Relaxed structures: I4/mmm MoSi2(101) on Pnma Pt2Ge3(100)

6 cells of MoSi2(101) on 4 of Pt2Ge3(100), with [15-1] along [021]; the film is strained by +3.7% and +1.4% in the plane and −1.1% along its normal. The learned potential PET-MAD placed the film on the substrate, for up to three pairs of terminations. DFT then relaxed up to 6 Å on each side of the interface, with the rest of the substrate held and the rest of the film rigid, and the same atoms of each slab alone.

The interface (48 Ge, 24 Mo, 32 Pt and 48 Si atoms), relaxed in r2SCAN+rVV10:
152
Lattice="6.8681 6.2045 0 -6.8681 6.2045 0 0 0 40.32" pbc="T T F"
Ge -4.287 6.699 6.795
Ge -0.853 6.699 6.795
Ge 2.581 6.699 6.795
Ge 6.015 6.699 6.795
Ge -2.571 3.519 7.454
Ge 0.863 3.519 7.454
Ge -2.571 9.724 7.454
Ge 0.863 9.724 7.454
Pt 0.864 1.177 8.549
Pt -2.57 7.381 8.549
Pt 0.864 7.381 8.549
Pt 4.298 7.381 8.549
Pt -4.287 4.952 8.676
Pt -0.853 4.952 8.676
Pt 2.581 4.952 8.676
Pt -0.853 11.157 8.676
Ge -0.855 2.698 9.738
Ge 2.579 2.698 9.738
Ge -0.855 8.902 9.738
Ge 2.579 8.902 9.738
Ge -6.004 5.645 10.437
Ge -2.57 5.645 10.437
Ge 0.864 5.645 10.437
Ge 4.298 5.645 10.437
Pt 0.858 1.806 11.423
Pt -2.576 8.011 11.423
Pt 0.858 8.011 11.423
Pt 4.292 8.011 11.423
Ge -2.576 4.087 12.406
Ge 0.859 4.088 12.406
Ge 4.293 4.088 12.406
Ge 0.858 10.292 12.406
Ge -0.859 0.985 13.011
Ge -4.293 7.19 13.011
Ge -0.859 7.19 13.011
Ge 2.576 7.19 13.011
Pt -4.293 4.912 14.011
Pt -0.859 4.912 14.011
Pt 2.576 4.912 14.011
Pt -0.859 11.116 14.011
Ge -0.859 2.555 14.965
Ge 2.576 2.555 14.965
Ge -0.859 8.759 14.965
Ge 2.576 8.759 14.965
Ge -6.01 5.823 15.644
Ge -2.576 5.823 15.644
Ge 0.858 5.824 15.644
Ge 4.293 5.824 15.644
Pt 0.858 1.886 16.691
Pt -2.576 8.091 16.691
Pt 0.858 8.091 16.691
Pt 4.293 8.091 16.691
Pt -4.281 4.309 16.86
Pt -0.869 4.339 16.904
Pt 2.647 4.307 16.882
Pt -0.952 10.541 16.959
Ge -4.345 6.567 17.861
Ge 2.636 6.554 17.89
Ge -0.875 6.628 18.028
Ge 5.993 6.625 18.153
Ge -2.6 3.608 18.56
Ge 0.906 3.608 18.585
Ge 0.876 9.811 18.55
Ge -2.617 9.8 18.723
Pt 1.033 7.452 19.548
Pt -2.759 7.41 19.591
Pt 1.03 1.284 19.695
Pt 4.127 7.571 19.662
Ge -2.471 5.109 20.421
Ge 0.596 11.312 20.439
Ge 1.05 5.167 20.468
Pt 2.837 3.371 21.069
Ge -0.828 7.942 21.073
Ge -0.807 2.134 21.182
Ge 3.801 5.816 21.307
Ge 2.381 8.426 21.353
Pt -1.401 10.301 21.425
Ge -4.182 7.145 21.693
Pt -4.378 4.574 21.869
Pt -0.702 4.493 21.97
Si 1.722 3.747 23.127
Si -1.476 6.749 23.167
Si 2.892 6.734 23.314
Si 0.621 0.652 23.368
Si -2.652 3.823 23.38
Si -0.314 9.909 23.359
Mo 5.321 5.859 24.12
Mo -2.668 9.011 24.095
Mo 1.937 8.981 24.089
Mo -0.424 2.794 24.155
Mo 0.727 5.848 24.187
Mo -3.84 6.013 24.158
Si 1.946 1.979 25.044
Si 3.056 4.941 25.034
Si -0.37 8.062 25.031
Si 4.217 8.064 25.024
Si 0.8 11.229 25.099
Si -1.53 5.055 25.166
Si -0.393 1.005 26.027
Si -3.824 4.114 26.023
Si 0.766 4.123 26.028
Si 1.914 7.217 26.03
Si -2.662 7.278 26.023
Si -1.525 10.318 25.993
Mo -1.506 3.221 27.016
Mo 3.078 3.233 27.009
Mo -4.932 6.334 27.018
Mo -0.355 6.348 27.03
Mo 4.227 6.324 27.005
Mo 0.789 9.428 26.993
Si 0.807 2.327 27.988
Si -2.629 5.439 27.994
Si 1.954 5.433 27.996
Si -1.483 8.54 27.991
Si 3.098 8.526 27.983
Si -0.339 11.632 27.991
Si -1.508 1.465 28.952
Si -4.942 4.567 28.952
Si -0.363 4.567 28.952
Si 4.216 4.567 28.952
Si -3.797 7.669 28.952
Si 0.782 7.669 28.952
Mo -2.636 3.671 29.912
Mo 1.943 3.671 29.912
Mo -6.07 6.773 29.912
Mo -1.491 6.773 29.912
Mo 3.088 6.774 29.912
Mo -0.347 9.876 29.912
Si -0.32 2.773 30.932
Si -3.754 5.875 30.932
Si 0.824 5.875 30.932
Si 5.403 5.875 30.932
Si -2.61 8.978 30.932
Si 1.969 8.978 30.932
Si 1.941 1.898 31.883
Si -1.493 5 31.883
Si 3.086 5 31.883
Si -0.348 8.102 31.883
Si 4.231 8.102 31.883
Si 0.797 11.205 31.883
Mo -0.287 0.986 32.785
Mo -3.721 4.088 32.785
Mo 0.858 4.088 32.785
Mo -2.576 7.191 32.785
Mo 2.002 7.191 32.785
Mo -1.432 10.293 32.785
Si -1.384 3.178 33.582
Si 3.195 3.178 33.582
Si -4.818 6.28 33.582
Si -0.239 6.28 33.582
Si 4.34 6.28 33.582
Si 0.906 9.382 33.582

The strained slab of I4/mmm MoSi2(101) alone (24 Mo and 48 Si atoms), relaxed in r2SCAN+rVV10:
72
Lattice="6.8681 6.2045 0 -6.8681 6.2045 0 0 0 24" pbc="T T F"
Si 0.652 0.613 6.849
Si -2.782 3.716 6.849
Si 1.796 3.716 6.849
Si -1.638 6.818 6.849
Si 2.941 6.818 6.849
Si -0.493 9.92 6.849
Mo -0.429 2.803 7.69
Mo -3.863 5.906 7.69
Mo 0.716 5.906 7.69
Mo 5.295 5.906 7.69
Mo -2.718 9.008 7.69
Mo 1.861 9.008 7.69
Si 1.918 1.893 8.585
Si -1.516 4.995 8.585
Si 3.063 4.995 8.585
Si -0.371 8.098 8.585
Si 4.208 8.098 8.585
Si 0.774 11.2 8.585
Si -0.395 1.023 9.531
Si -3.829 4.125 9.531
Si 0.75 4.125 9.531
Si -2.684 7.228 9.531
Si 1.895 7.228 9.531
Si -1.539 10.33 9.531
Mo -1.524 3.229 10.556
Mo 3.054 3.229 10.556
Mo -4.958 6.331 10.556
Mo -0.38 6.331 10.556
Mo 4.199 6.331 10.556
Mo 0.765 9.433 10.556
Si 0.786 2.327 11.508
Si -2.648 5.429 11.508
Si 1.931 5.429 11.508
Si -1.503 8.532 11.508
Si 3.075 8.532 11.508
Si -0.359 11.634 11.508
Si -1.524 1.46 12.476
Si -4.958 4.562 12.476
Si -0.379 4.562 12.476
Si 4.2 4.563 12.476
Si -3.813 7.665 12.476
Si 0.766 7.665 12.476
Mo -2.652 3.667 13.437
Mo 1.927 3.667 13.437
Mo -6.086 6.769 13.437
Mo -1.507 6.769 13.437
Mo 3.071 6.769 13.437
Mo -0.363 9.871 13.437
Si -0.336 2.769 14.456
Si -3.771 5.871 14.456
Si 0.808 5.871 14.456
Si 5.387 5.871 14.456
Si -2.626 8.973 14.456
Si 1.953 8.973 14.456
Si 1.925 1.893 15.408
Si -1.509 4.996 15.408
Si 3.07 4.996 15.408
Si -0.364 8.098 15.408
Si 4.215 8.098 15.408
Si 0.781 11.2 15.408
Mo -0.303 0.982 16.309
Mo -3.737 4.084 16.309
Mo 0.841 4.084 16.309
Mo -2.593 7.186 16.309
Mo 1.986 7.186 16.309
Mo -1.448 10.288 16.309
Si -1.4 3.173 17.107
Si 3.179 3.173 17.107
Si -4.834 6.276 17.107
Si -0.255 6.276 17.107
Si 4.324 6.276 17.107
Si 0.89 9.378 17.107

The interface (48 Ge, 24 Mo, 32 Pt and 48 Si atoms), relaxed in r2SCAN+rVV10:
152
Lattice="6.8681 6.2045 0 -6.8681 6.2045 0 0 0 40.32" pbc="T T F"
Pt 0.86 1.906 6.666
Pt -2.574 8.11 6.666
Pt 0.86 8.11 6.666
Pt 4.294 8.11 6.666
Ge -2.575 4.194 7.32
Ge 0.86 4.194 7.32
Ge 4.294 4.194 7.32
Ge 0.859 10.399 7.32
Ge -0.857 0.984 8.022
Ge -4.291 7.189 8.022
Ge -0.857 7.189 8.022
Ge 2.577 7.189 8.022
Pt -4.292 4.909 8.991
Pt -0.858 4.91 8.991
Pt 2.576 4.91 8.991
Pt -0.858 11.114 8.991
Ge -0.858 2.553 9.967
Ge 2.576 2.553 9.967
Ge -0.858 8.757 9.967
Ge 2.576 8.757 9.967
Ge -6.007 5.805 10.659
Ge -2.573 5.805 10.659
Ge 0.861 5.805 10.659
Ge 4.295 5.805 10.659
Pt 0.858 1.886 11.686
Pt -2.576 8.091 11.686
Pt 0.858 8.091 11.686
Pt 4.293 8.091 11.686
Pt -4.293 4.318 11.906
Pt -0.859 4.318 11.906
Pt 2.576 4.319 11.906
Pt -0.859 10.523 11.906
Ge -4.293 6.586 12.953
Ge -0.859 6.586 12.953
Ge 2.576 6.586 12.953
Ge 6.01 6.586 12.953
Ge -2.576 3.65 13.632
Ge 0.858 3.65 13.632
Ge -2.576 9.854 13.632
Ge 0.858 9.854 13.632
Pt 0.858 1.293 14.587
Pt -2.576 7.497 14.587
Pt 0.858 7.497 14.587
Pt 4.293 7.497 14.587
Ge -2.576 5.219 15.587
Ge 0.858 5.219 15.587
Ge 4.293 5.219 15.587
Ge 0.858 11.424 15.587
Ge -0.859 2.117 16.191
Ge -4.293 8.322 16.191
Ge -0.859 8.322 16.191
Ge 2.576 8.322 16.191
Pt -4.227 4.421 17.229
Pt -0.909 4.414 17.21
Pt 2.595 4.401 17.172
Pt -0.887 10.578 17.153
Ge 6.029 6.717 18.067
Ge -4.356 6.772 18.184
Ge -0.901 6.752 18.204
Ge 2.754 6.757 18.199
Ge 0.929 9.514 18.616
Ge 0.739 3.353 18.689
Ge -2.619 9.674 18.821
Ge -2.515 3.726 19.054
Pt 4.521 7.581 19.847
Pt 0.769 1.259 19.925
Pt 0.881 7.411 19.863
Pt -2.679 7.459 19.906
Pt -0.657 10.962 19.922
Pt 2.301 4.753 19.973
Pt -4.503 4.971 20.213
Pt -0.663 4.988 20.425
Ge -0.825 8.737 21.093
Ge 2.612 8.795 21.057
Ge 4.279 5.52 21.167
Ge 2.584 2.635 21.427
Ge -0.943 2.692 21.514
Ge -2.685 5.814 21.731
Ge -6.449 5.827 21.794
Ge 1.386 6.002 21.828
Si -0.45 5.011 23.198
Si 0.878 1.964 23.414
Si 4.266 5.061 23.428
Si -1.463 8.226 23.412
Si 3.124 8.227 23.356
Si -4.781 4.965 23.47
Mo -1.336 2.861 24.203
Mo 3.189 2.894 24.223
Mo -2.516 5.985 24.234
Mo -0.169 12.187 24.246
Mo 2.051 6.034 24.251
Mo 0.918 9.098 24.304
Si 0.945 3.816 25.144
Si 4.394 6.872 25.143
Si -3.589 3.73 25.22
Si -4.756 6.884 25.184
Si -0.205 6.885 25.153
Si -1.33 9.992 25.173
Si -0.204 1.566 26.122
Si -1.344 4.648 26.114
Si 3.222 4.65 26.123
Si -2.502 7.78 26.123
Si 2.08 7.764 26.134
Si 0.949 10.862 26.138
Mo -2.469 2.451 27.122
Mo 2.102 2.458 27.118
Mo -3.615 5.558 27.122
Mo 0.954 5.552 27.113
Mo 5.538 5.559 27.119
Mo -0.186 8.656 27.132
Si -0.16 3.354 28.09
Si -5.886 6.459 28.092
Si -1.306 6.458 28.084
Si 3.272 6.454 28.088
Si -2.453 9.563 28.09
Si 2.127 9.557 28.103
Si -2.478 4.22 29.057
Si 2.101 4.22 29.057
Si -3.623 7.322 29.057
Si 0.956 7.322 29.057
Si 5.535 7.322 29.057
Si -0.188 10.425 29.057
Mo 0.973 2.014 30.018
Mo -4.751 5.116 30.018
Mo -0.172 5.116 30.018
Mo 4.407 5.116 30.018
Mo -1.317 8.218 30.018
Mo 3.262 8.218 30.018
Si -1.291 2.912 31.038
Si -2.435 6.014 31.038
Si 2.143 6.014 31.038
Si -3.58 9.116 31.038
Si 0.999 9.116 31.038
Si -0.146 12.218 31.038
Si -3.608 3.787 31.989
Si 0.971 3.787 31.989
Si -4.752 6.889 31.989
Si -0.174 6.889 31.989
Si 4.405 6.889 31.989
Si -1.318 9.991 31.989
Mo -0.113 1.596 32.89
Mo -1.257 4.699 32.89
Mo 3.321 4.699 32.89
Mo -2.402 7.801 32.89
Mo 2.177 7.801 32.89
Mo 1.032 10.903 32.89
Si -2.354 2.507 33.688
Si 2.225 2.507 33.688
Si -3.499 5.609 33.688
Si 1.08 5.609 33.688
Si 5.659 5.609 33.688
Si -0.065 8.711 33.688
